Relaxed structures from a DFT study of an O vacancy holding one H in amorphous In-Zn oxide (In:Zn = 1:5)

They can include metastable forms and reference structures, such as a clean host or a free molecule. Learned potentials proposed many of the starting structures, and made any amorphous part.

A periodic cell (HIn12O77Zn60, charge +1), relaxed in HSE06:
150
Lattice="12.3083 0 0 0 12.3083 0 0 0 12.3083" pbc="T T T"
Zn 9.882 8.252 0.007
O 0.418 0.211 0.099
O 2.822 4.904 0.094
O 5.595 6.992 0.134
Zn 6.267 0.029 0.242
Zn 8.53 10.862 0.238
Zn 7.482 6.152 0.264
O 9.612 5.524 0.389
Zn 6.316 2.901 0.63
Zn 3.282 10.524 0.628
Zn 9.396 1.83 0.834
Zn 11.24 11.573 0.927
O 3.046 1.499 1.049
O 0.422 6.953 1.098
O 3.039 8.043 1.153
O 4.979 11.051 1.273
O 4.933 4.002 1.387
Zn 3.095 3.387 1.495
In 0.94 8.913 1.633
Zn 1.418 0.558 1.723
O 7.979 2.838 1.666
In 2.322 6.121 1.698
Zn 4.886 7.687 1.796
In 11.101 6.008 1.894
O 9.848 7.811 1.948
O 6.061 1.042 2.023
Zn 8.692 4.533 1.965
O 10.419 0.708 2.111
O 8.325 10.627 2.179
O 11.833 10.249 2.294
O 7.353 5.875 2.368
Zn 6.418 10.481 2.439
O 2.521 11.28 2.429
In 4.223 0.343 2.495
O 1.805 4.326 2.566
O 10.431 4.16 2.746
Zn 5.559 5.034 2.888
Zn 7.959 7.635 2.903
O 6.188 8.587 2.909
Zn 9.97 9.522 2.889
Zn 11.252 2.294 3.039
O 4.08 6.355 3.103
Zn 9.057 12.136 3.186
Zn 7 2.202 3.252
O 0.519 1.089 3.389
O 1.591 8.375 3.563
Zn 11.966 11.605 3.732
O 11.986 5.925 3.905
Zn 2.389 10.152 4.043
O 5.909 3.559 4.174
O 8.112 1.02 4.344
Zn 1.221 4.707 4.293
O 10.221 10.948 4.305
O 3.619 1.174 4.362
O 5.668 11.154 4.36
Zn 3.146 7.301 4.508
O 8.716 8.451 4.525
Zn 10.567 4.71 4.64
Zn 0.205 7.579 4.583
Zn 5.62 9.143 4.665
O 10.884 2.75 4.959
O 3.638 9.118 5.137
O 1.138 11.293 5.078
In 1.68 1.076 5.199
Zn 4.764 2.421 5.333
Zn 7.071 12.105 5.41
O 1.458 3.201 5.523
Zn 9.216 2.04 5.559
O 2.073 6.083 5.639
Zn 4.374 11.946 5.565
O 11.675 8.678 5.845
Zn 6.335 4.396 5.871
Zn 8.277 7.197 5.868
In 9.664 9.762 5.937
O 9.88 5.87 5.986
O 7.955 3.368 6.295
Zn 0.146 10.355 6.348
O 5.77 1.006 6.415
Zn 12.074 2.75 6.486
O 6.015 8.586 6.457
H 3.13 11.959 6.548
Zn 2.673 4.381 6.577
O 8.009 10.923 6.619
O 4.506 3.851 6.675
O 7.103 5.935 6.683
Zn 10.956 7.231 6.978
Zn 4.091 9.211 7.029
O 10.955 11.085 7.194
O 0.823 1.226 7.273
O 9.17 1.325 7.375
O 9.28 8.157 7.43
In 8.894 4.758 7.465
Zn 1.903 6.868 7.479
Zn 7.258 1.936 7.589
Zn 5.794 7.024 7.582
O 10.87 3.768 7.671
Zn 6.73 9.908 7.653
O 3.68 7.442 7.763
Zn 9.255 11.821 7.874
O 0.116 6.738 8.065
O 4.808 10.688 8.138
Zn 5.036 0.396 8.228
O 1.745 4.167 8.335
Zn 12.111 12.223 8.426
Zn 12.203 4.828 8.486
Zn 1.91 2.171 8.637
Zn 10.2 2.285 8.688
Zn 4.647 3.549 8.668
O 6.58 3.402 8.816
O 3.813 1.715 9.004
O 6.816 0.487 9.082
O 7.349 9.286 9.335
O 8.944 5.566 9.381
O 6.127 6.803 9.462
In 8.812 7.727 9.461
O 0.325 10.733 9.521
Zn 4.04 6.834 9.622
O 11.413 1.202 9.745
O 9.434 11.358 9.718
Zn 6.944 5.06 9.834
Zn 4.034 10.503 9.865
O 4.064 4.871 10.006
Zn 7.49 11.198 9.98
Zn 12.274 7.066 10.115
O 8.989 2.685 10.193
Zn 10.925 10.146 10.231
Zn 7.059 2.119 10.286
O 1.913 6.87 10.281
O 12.016 5.028 10.434
O 10.717 8.142 10.401
In 1.959 4.696 10.542
O 4.195 8.733 10.528
Zn 9.69 0.761 10.675
O 1.769 2.498 10.673
In 6.237 8.5 11.05
In 10.093 4.304 11.096
Zn 1.215 11.301 11.071
O 3.212 11.698 11.075
In 3.555 1.449 11.194
Zn 0.032 1.893 11.399
O 8.164 7.722 11.523
Zn 2.6 8.142 11.542
O 5.608 1.64 11.555
O 6.805 4.512 11.674
O 6.779 10.551 11.672
Zn 4.837 5.136 11.965
O 8.381 0.495 12.09
O 1.628 9.752 12.18
O 10.313 10.228 12.173
O 10.886 2.759 12.282

A periodic cell (HIn12O77Zn60, charge +1), relaxed in r2SCAN:
150
Lattice="12.3083 0 0 0 12.3083 0 0 0 12.3083" pbc="T T T"
O 2.837 4.995 0.033
O 5.587 7.007 0.034
Zn 9.826 8.269 0.048
O 0.403 0.264 0.153
Zn 7.479 6.15 0.232
Zn 8.512 10.959 0.244
Zn 6.145 12.288 0.255
O 9.584 5.517 0.375
Zn 6.306 2.881 0.603
Zn 9.38 1.882 0.816
O 0.413 6.914 0.967
Zn 3.303 10.123 1.018
Zn 11.214 11.639 0.996
O 3.068 1.438 1.091
O 3.161 8.069 1.067
O 4.909 3.98 1.331
O 4.957 10.956 1.331
Zn 3.068 3.364 1.401
In 0.747 8.863 1.611
O 7.924 2.818 1.674
In 2.323 6.158 1.687
Zn 1.434 0.528 1.779
Zn 4.986 7.615 1.768
In 11.115 5.949 1.871
Zn 8.666 4.513 1.961
O 9.878 7.807 1.952
O 10.383 0.771 2.087
O 6.019 0.97 2.052
O 8.347 10.659 2.176
O 7.317 5.853 2.342
O 11.806 10.295 2.335
O 1.757 4.292 2.438
Zn 6.461 10.467 2.471
O 2.502 11.238 2.529
In 4.218 0.234 2.639
O 10.39 4.089 2.733
Zn 5.536 4.95 2.878
Zn 8.008 7.589 2.889
O 6.25 8.544 2.889
Zn 9.945 9.542 2.89
O 4.105 6.316 3.029
Zn 11.255 2.248 3.073
Zn 9.067 12.178 3.186
Zn 6.96 2.153 3.261
O 0.504 0.999 3.439
O 1.586 8.295 3.455
O 11.999 5.859 3.834
Zn 12.064 11.457 3.936
Zn 2.302 10.062 4.102
O 5.811 3.464 4.17
Zn 1.281 4.606 4.214
O 10.231 11.019 4.291
O 8.114 1.032 4.361
O 5.755 11.108 4.378
Zn 3.209 7.265 4.465
O 8.751 8.471 4.497
Zn 10.605 4.694 4.613
O 3.632 0.864 4.689
Zn 5.68 9.091 4.651
Zn 0.447 7.354 4.751
O 10.945 2.745 4.985
O 3.701 9.074 5.024
In 1.608 1.047 5.257
O 1.2 11.193 5.289
O 1.998 6.089 5.412
Zn 7.143 12.066 5.443
Zn 9.269 2.029 5.544
Zn 4.693 2.365 5.452
O 1.548 3.207 5.54
Zn 6.328 4.343 5.826
Zn 8.334 7.137 5.758
O 11.723 8.59 5.772
Zn 4.52 11.729 5.796
In 9.909 9.742 5.879
O 9.893 5.839 5.978
O 7.959 3.319 6.282
O 5.808 0.984 6.455
Zn 12.17 2.87 6.497
O 5.927 8.625 6.494
O 4.47 3.93 6.646
Zn 2.668 4.73 6.642
O 7.115 5.916 6.58
O 8.205 10.895 6.564
Zn 0.621 9.883 6.752
Zn 10.929 7.223 6.961
Zn 3.921 9.085 6.979
O 0.873 1.252 7.314
O 11.211 10.904 7.25
O 9.257 1.273 7.354
O 9.17 8.169 7.411
In 8.896 4.714 7.464
Zn 5.74 6.93 7.465
Zn 7.277 9.492 7.459
Zn 7.323 1.884 7.593
O 4.233 11.004 7.624
O 10.916 3.786 7.692
O 3.707 7.243 7.677
Zn 9.47 11.76 7.811
O 0.031 6.833 8.137
Zn 1.747 7.847 8.087
Zn 5.031 0.488 8.294
O 1.756 4.209 8.335
Zn 12.148 12.235 8.34
Zn 12.242 4.936 8.431
Zn 1.939 2.243 8.64
Zn 4.676 3.627 8.61
Zn 10.296 2.251 8.658
O 6.609 3.397 8.795
O 3.839 1.841 8.985
O 6.799 0.51 9.08
H 0.716 10.043 9.245
O 7.352 9.357 9.33
O 8.986 5.524 9.395
O 6.309 6.837 9.363
Zn 4.178 6.861 9.549
In 8.718 7.658 9.482
Zn 3.769 10.496 9.466
O 11.487 1.144 9.74
O 0.269 10.765 9.732
O 9.448 11.395 9.69
Zn 6.941 5.043 9.813
Zn 7.488 11.239 9.917
O 4.119 4.951 9.972
O 9.017 2.67 10.111
O 1.861 7.056 10.142
Zn 12.16 7.043 10.201
Zn 7.093 2.117 10.302
O 4.198 8.812 10.305
Zn 10.758 10.13 10.32
O 12.044 5.051 10.434
O 10.636 8.162 10.448
In 1.979 4.779 10.477
Zn 9.738 0.795 10.675
O 1.786 2.555 10.692
O 3.152 11.777 10.709
In 10.087 4.316 11.042
In 6.208 8.607 11.041
In 3.558 1.455 11.174
Zn 1.348 11.389 11.275
Zn 0.067 1.936 11.399
Zn 2.653 8.212 11.462
O 5.615 1.613 11.552
O 8.118 7.766 11.557
O 6.813 4.498 11.653
O 6.784 10.618 11.656
Zn 4.838 5.144 11.934
O 8.384 0.56 12.039
O 10.872 2.762 12.224
O 1.647 9.754 12.245
O 10.297 10.263 12.243

A periodic cell (HIn12O77Zn60, charge +1), relaxed in HSE06:
150
Lattice="12.3083 0 0 0 12.3083 0 0 0 12.3083" pbc="T T T"
O 2.827 4.995 0.021
O 5.573 7.022 0.023
Zn 9.816 8.266 0.043
O 0.4 0.256 0.153
Zn 7.457 6.154 0.229
Zn 8.504 10.962 0.252
Zn 6.137 12.29 0.251
O 9.612 5.51 0.365
Zn 6.288 2.879 0.614
Zn 9.358 1.867 0.824
O 0.42 6.919 0.999
Zn 3.311 10.122 1.035
Zn 11.215 11.63 0.999
O 3.061 1.442 1.085
O 3.154 8.071 1.082
O 4.898 3.989 1.329
O 4.96 10.973 1.341
Zn 3.061 3.369 1.389
In 0.766 8.859 1.622
O 7.915 2.826 1.675
In 2.332 6.152 1.669
Zn 1.432 0.528 1.775
Zn 4.99 7.61 1.77
Zn 8.673 4.517 1.93
In 11.117 5.96 1.877
O 9.878 7.799 1.946
O 10.38 0.77 2.088
O 6.001 0.987 2.058
O 8.344 10.663 2.182
O 7.321 5.859 2.326
O 11.816 10.283 2.328
O 1.762 4.307 2.429
Zn 6.457 10.474 2.489
O 2.514 11.249 2.533
In 4.206 0.254 2.618
O 10.393 4.109 2.723
Zn 5.538 4.945 2.875
Zn 8.006 7.595 2.887
O 6.249 8.548 2.893
Zn 9.948 9.538 2.884
O 4.1 6.313 3.017
Zn 11.247 2.25 3.074
Zn 9.079 12.169 3.197
Zn 6.967 2.151 3.266
O 0.505 1.003 3.439
O 1.583 8.316 3.466
O 11.996 5.866 3.832
Zn 12.071 11.455 3.925
Zn 2.313 10.07 4.109
O 5.827 3.473 4.181
Zn 1.286 4.615 4.203
O 10.244 11.006 4.288
O 8.122 1.03 4.364
Zn 3.203 7.268 4.449
O 5.774 11.104 4.396
O 8.767 8.464 4.5
Zn 10.607 4.702 4.607
O 3.63 0.869 4.677
Zn 0.448 7.356 4.748
Zn 5.688 9.098 4.659
O 10.931 2.753 4.978
O 3.713 9.071 5.017
In 1.613 1.05 5.242
O 1.206 11.208 5.28
Zn 4.701 2.365 5.441
O 2.005 6.085 5.404
O 1.542 3.2 5.522
Zn 7.157 12.067 5.454
Zn 9.261 2.034 5.559
Zn 8.354 7.14 5.775
O 11.723 8.591 5.78
Zn 4.529 11.743 5.79
Zn 6.332 4.337 5.853
In 9.92 9.744 5.872
O 9.906 5.845 5.986
O 7.97 3.329 6.312
O 5.812 0.985 6.454
Zn 12.166 2.858 6.482
O 5.947 8.626 6.499
O 4.467 3.92 6.647
Zn 2.662 4.713 6.63
O 7.123 5.918 6.579
O 8.223 10.883 6.561
Zn 0.624 9.896 6.747
Zn 10.934 7.24 6.976
Zn 3.936 9.084 6.968
O 11.208 10.911 7.243
O 0.879 1.251 7.293
O 9.251 1.268 7.359
O 9.175 8.172 7.426
In 8.913 4.731 7.457
Zn 5.754 6.938 7.468
Zn 7.306 9.48 7.464
Zn 7.324 1.889 7.612
O 4.231 11.009 7.621
O 10.921 3.787 7.681
O 3.719 7.252 7.685
Zn 9.471 11.755 7.813
Zn 1.754 7.831 8.121
O 0.027 6.822 8.151
Zn 5.033 0.483 8.29
O 1.754 4.204 8.335
Zn 12.151 12.24 8.334
Zn 12.241 4.926 8.442
Zn 1.938 2.241 8.635
Zn 4.663 3.618 8.615
Zn 10.286 2.262 8.651
O 6.59 3.389 8.807
O 3.832 1.83 8.986
O 6.793 0.501 9.088
H 0.709 10.05 9.245
O 7.366 9.346 9.337
O 8.986 5.527 9.381
O 6.303 6.832 9.368
Zn 4.189 6.861 9.548
In 8.721 7.652 9.492
Zn 3.733 10.483 9.453
O 11.484 1.153 9.719
O 0.263 10.763 9.732
O 9.448 11.406 9.695
Zn 6.95 5.035 9.811
Zn 7.494 11.234 9.933
O 4.107 4.951 9.972
O 9.009 2.685 10.102
O 1.855 7.045 10.163
Zn 12.148 7.026 10.202
Zn 7.076 2.11 10.303
O 4.2 8.814 10.314
Zn 10.751 10.133 10.326
O 12.04 5.033 10.441
O 10.628 8.16 10.445
In 1.982 4.777 10.471
Zn 9.728 0.816 10.667
O 1.793 2.557 10.695
O 3.135 11.781 10.695
In 10.092 4.303 11.048
In 6.21 8.605 11.029
In 3.547 1.443 11.161
Zn 1.342 11.372 11.281
Zn 0.066 1.921 11.384
Zn 2.658 8.214 11.469
O 5.59 1.613 11.557
O 8.11 7.756 11.552
O 6.807 4.5 11.653
O 6.777 10.604 11.66
Zn 4.837 5.146 11.928
O 8.367 0.558 12.031
O 10.847 2.723 12.194
O 10.283 10.262 12.246
O 1.652 9.751 12.264

A periodic cell (HIn12O77Zn60, charge +1), relaxed in r2SCAN:
150
Lattice="12.3083 0 0 0 12.3083 0 0 0 12.3083" pbc="T T T"
Zn 9.861 8.213 0.047
O 0.396 0.267 0.126
O 2.807 4.872 0.11
O 5.511 7.027 0.094
Zn 8.494 10.872 0.165
Zn 6.217 0.018 0.26
Zn 7.412 6.188 0.291
O 9.59 5.565 0.413
Zn 3.259 10.611 0.543
Zn 6.313 2.952 0.617
Zn 9.377 1.869 0.777
Zn 11.226 11.633 0.962
O 3.065 1.488 1.135
O 0.399 6.944 1.106
O 3.026 8.029 1.116
O 4.932 11.037 1.267
O 4.933 4.022 1.414
Zn 3.103 3.38 1.52
In 0.957 8.905 1.611
O 7.933 2.812 1.677
In 2.312 6.118 1.703
Zn 1.384 0.597 1.753
Zn 4.862 7.726 1.794
In 11.097 5.972 1.926
Zn 8.659 4.519 1.953
O 9.833 7.835 2.013
O 10.364 0.755 2.076
O 6.067 0.918 2.14
O 8.29 10.652 2.113
O 11.912 10.309 2.301
O 7.321 5.856 2.381
Zn 6.383 10.493 2.421
O 2.486 11.313 2.398
In 4.202 0.282 2.622
O 1.823 4.316 2.596
Zn 10.024 9.646 2.67
O 10.372 4.12 2.778
Zn 7.988 7.636 2.822
O 6.224 8.579 2.834
Zn 5.535 5.021 2.947
Zn 11.206 2.271 3.062
O 4.102 6.389 3.129
Zn 8.959 12.196 3.104
Zn 6.955 2.195 3.283
O 0.474 1.065 3.42
O 1.643 8.386 3.562
O 11.975 5.875 3.918
Zn 11.971 11.543 3.893
Zn 2.217 10.246 3.967
O 5.78 3.465 4.207
O 10.154 10.98 4.157
Zn 1.222 4.68 4.321
O 8.105 1.033 4.37
Zn 3.188 7.346 4.504
O 5.79 10.996 4.456
O 8.348 8.494 4.628
O 3.609 0.805 4.704
Zn 10.56 4.678 4.667
Zn 0.351 7.472 4.666
Zn 6.346 9.089 4.715
O 10.919 2.734 5.006
O 1.11 11.255 5.229
In 1.571 1.074 5.253
O 3.428 9.3 5.341
Zn 4.688 2.303 5.464
Zn 7.115 12.094 5.462
Zn 9.256 1.999 5.581
O 1.502 3.236 5.58
O 1.994 6.216 5.622
O 11.511 8.563 5.698
Zn 8.286 7.053 5.844
In 9.794 9.768 5.781
Zn 4.482 11.627 5.801
Zn 6.288 4.291 5.887
H 2.583 9.234 5.876
O 9.829 5.809 6.025
O 7.931 3.279 6.318
O 5.771 0.934 6.484
Zn 12.115 2.828 6.544
O 5.976 8.567 6.52
O 8.161 10.894 6.584
O 4.439 3.844 6.698
Zn 2.64 4.607 6.667
O 7.063 5.844 6.687
Zn 0.463 9.885 6.684
Zn 10.875 7.223 6.987
O 11.142 10.947 7.101
O 0.836 1.238 7.324
Zn 1.724 7.561 7.305
Zn 4.245 9.144 7.256
O 9.235 1.251 7.395
In 8.845 4.665 7.536
O 9.134 8.142 7.459
Zn 7.378 9.408 7.496
Zn 7.31 1.855 7.635
Zn 5.704 6.863 7.553
O 10.872 3.78 7.726
O 3.705 7.326 7.689
O 4.191 11.028 7.762
Zn 9.485 11.732 7.832
O 0.058 6.822 8.079
Zn 5.039 0.481 8.333
O 1.717 4.168 8.365
Zn 12.193 12.141 8.367
Zn 12.218 4.925 8.451
Zn 1.895 2.203 8.676
Zn 10.277 2.236 8.7
Zn 4.646 3.572 8.675
O 6.592 3.389 8.837
O 6.803 0.5 9.122
O 3.799 1.771 9.055
O 8.919 5.528 9.445
O 7.338 9.281 9.355
O 6.109 6.813 9.459
Zn 3.94 6.811 9.568
In 8.791 7.667 9.556
Zn 3.688 10.597 9.617
O 0.319 10.687 9.556
O 9.441 11.29 9.697
O 11.441 1.113 9.758
Zn 6.869 5.064 9.853
Zn 7.47 11.18 9.896
O 4.059 4.871 10.024
Zn 12.295 7.112 10.118
O 9.014 2.664 10.172
Zn 7.097 2.115 10.339
O 1.932 6.904 10.309
O 4.136 8.871 10.324
Zn 10.928 10.121 10.295
O 12.011 5.077 10.427
O 10.697 8.123 10.475
Zn 9.697 0.705 10.647
In 1.92 4.712 10.551
O 1.737 2.514 10.711
In 6.146 8.551 11.018
O 3.151 11.752 11.032
In 10.081 4.349 11.075
Zn 1.14 11.366 11.097
In 3.537 1.498 11.246
Zn 12.302 1.928 11.402
Zn 2.65 8.219 11.5
O 5.611 1.655 11.602
O 8.1 7.764 11.596
O 6.743 10.594 11.629
O 6.786 4.541 11.699
O 8.362 0.525 12.042
Zn 4.79 5.158 11.968
O 1.624 9.788 12.157
O 10.305 10.226 12.246
O 10.881 2.828 12.297

A periodic cell (HIn12O77Zn60, charge +1), relaxed in HSE06:
150
Lattice="12.3083 0 0 0 12.3083 0 0 0 12.3083" pbc="T T T"
Zn 9.85 8.191 0.041
O 0.391 0.265 0.126
O 2.792 4.873 0.101
O 5.496 7.037 0.084
Zn 8.483 10.87 0.175
Zn 6.215 0.024 0.256
Zn 7.377 6.184 0.288
O 9.628 5.564 0.402
Zn 3.271 10.638 0.549
Zn 6.286 2.936 0.65
Zn 9.36 1.862 0.783
Zn 11.226 11.63 0.96
O 3.054 1.497 1.124
O 0.401 6.951 1.129
O 3.02 8.016 1.126
O 4.945 11.069 1.284
O 4.916 4.035 1.415
Zn 3.09 3.389 1.506
In 0.969 8.899 1.613
Zn 1.382 0.601 1.749
O 7.933 2.824 1.683
In 2.313 6.114 1.688
Zn 4.864 7.708 1.8
Zn 8.672 4.529 1.918
In 11.103 5.982 1.933
O 9.831 7.829 2.013
O 10.364 0.758 2.076
O 6.03 0.987 2.13
O 8.28 10.66 2.121
O 11.928 10.304 2.288
O 7.324 5.861 2.363
Zn 6.374 10.48 2.437
O 2.504 11.336 2.401
In 4.195 0.315 2.608
O 1.821 4.333 2.587
Zn 10.032 9.649 2.645
O 10.377 4.142 2.769
Zn 7.985 7.634 2.834
O 6.218 8.574 2.848
Zn 5.535 5.015 2.95
Zn 11.201 2.279 3.061
O 4.096 6.385 3.126
Zn 8.973 12.193 3.113
Zn 6.971 2.204 3.297
O 0.475 1.075 3.418
O 1.641 8.404 3.56
O 11.977 5.884 3.915
Zn 11.978 11.545 3.879
Zn 2.222 10.258 3.964
O 10.165 10.969 4.144
O 5.799 3.479 4.228
Zn 1.239 4.696 4.316
O 8.113 1.032 4.376
Zn 3.179 7.348 4.496
O 5.811 10.998 4.469
O 8.35 8.49 4.639
O 3.607 0.813 4.698
Zn 10.568 4.688 4.66
Zn 0.354 7.482 4.663
Zn 6.364 9.096 4.73
O 10.906 2.742 5
In 1.574 1.076 5.239
O 1.114 11.276 5.211
O 3.443 9.307 5.321
Zn 4.695 2.307 5.459
Zn 7.13 12.095 5.474
Zn 9.25 2.006 5.598
O 1.501 3.228 5.564
O 2.002 6.205 5.608
O 11.483 8.559 5.677
In 9.802 9.776 5.766
Zn 4.497 11.641 5.798
Zn 6.29 4.286 5.927
Zn 8.301 7.058 5.866
H 2.604 9.236 5.851
O 9.838 5.813 6.028
O 7.942 3.288 6.353
O 5.773 0.931 6.484
Zn 12.117 2.819 6.529
O 5.987 8.574 6.534
O 8.18 10.879 6.579
O 4.434 3.834 6.703
Zn 2.638 4.603 6.664
O 7.072 5.847 6.697
Zn 0.475 9.875 6.673
Zn 10.883 7.24 6.99
O 11.146 10.942 7.093
Zn 4.24 9.136 7.236
O 0.843 1.234 7.306
Zn 1.721 7.592 7.303
O 9.23 1.241 7.4
In 8.867 4.685 7.528
O 9.136 8.13 7.482
Zn 7.406 9.395 7.504
Zn 5.718 6.876 7.566
Zn 7.316 1.86 7.661
O 10.878 3.777 7.715
O 3.715 7.316 7.686
O 4.193 11.022 7.766
Zn 9.492 11.722 7.831
O 0.056 6.806 8.079
Zn 5.042 0.476 8.33
O 1.719 4.158 8.365
Zn 12.19 12.137 8.366
Zn 12.222 4.915 8.454
Zn 1.895 2.199 8.67
Zn 10.267 2.246 8.693
Zn 4.63 3.56 8.683
O 6.57 3.38 8.848
O 6.797 0.492 9.133
O 3.791 1.755 9.059
O 8.922 5.524 9.436
O 7.349 9.266 9.363
O 6.103 6.803 9.471
Zn 3.929 6.806 9.56
In 8.791 7.654 9.565
Zn 3.681 10.584 9.616
O 0.305 10.698 9.578
O 11.432 1.119 9.741
O 9.435 11.297 9.7
Zn 6.877 5.053 9.856
Zn 7.47 11.171 9.912
O 4.045 4.867 10.025
Zn 12.288 7.096 10.105
O 9.006 2.674 10.165
Zn 7.077 2.117 10.346
O 1.928 6.894 10.325
O 4.14 8.869 10.333
Zn 10.914 10.117 10.301
O 12.012 5.058 10.427
In 1.92 4.709 10.546
O 10.688 8.117 10.471
Zn 9.677 0.72 10.631
O 1.742 2.513 10.712
In 6.147 8.537 11.005
O 3.153 11.752 11.03
In 10.09 4.339 11.079
Zn 1.145 11.352 11.113
In 3.528 1.49 11.237
Zn 12.298 1.914 11.386
Zn 2.657 8.213 11.508
O 5.586 1.657 11.605
O 8.091 7.743 11.589
O 6.735 10.575 11.634
O 6.776 4.529 11.703
O 8.35 0.521 12.041
Zn 4.786 5.152 11.962
O 1.646 9.787 12.178
O 10.862 2.803 12.273
O 10.291 10.217 12.259
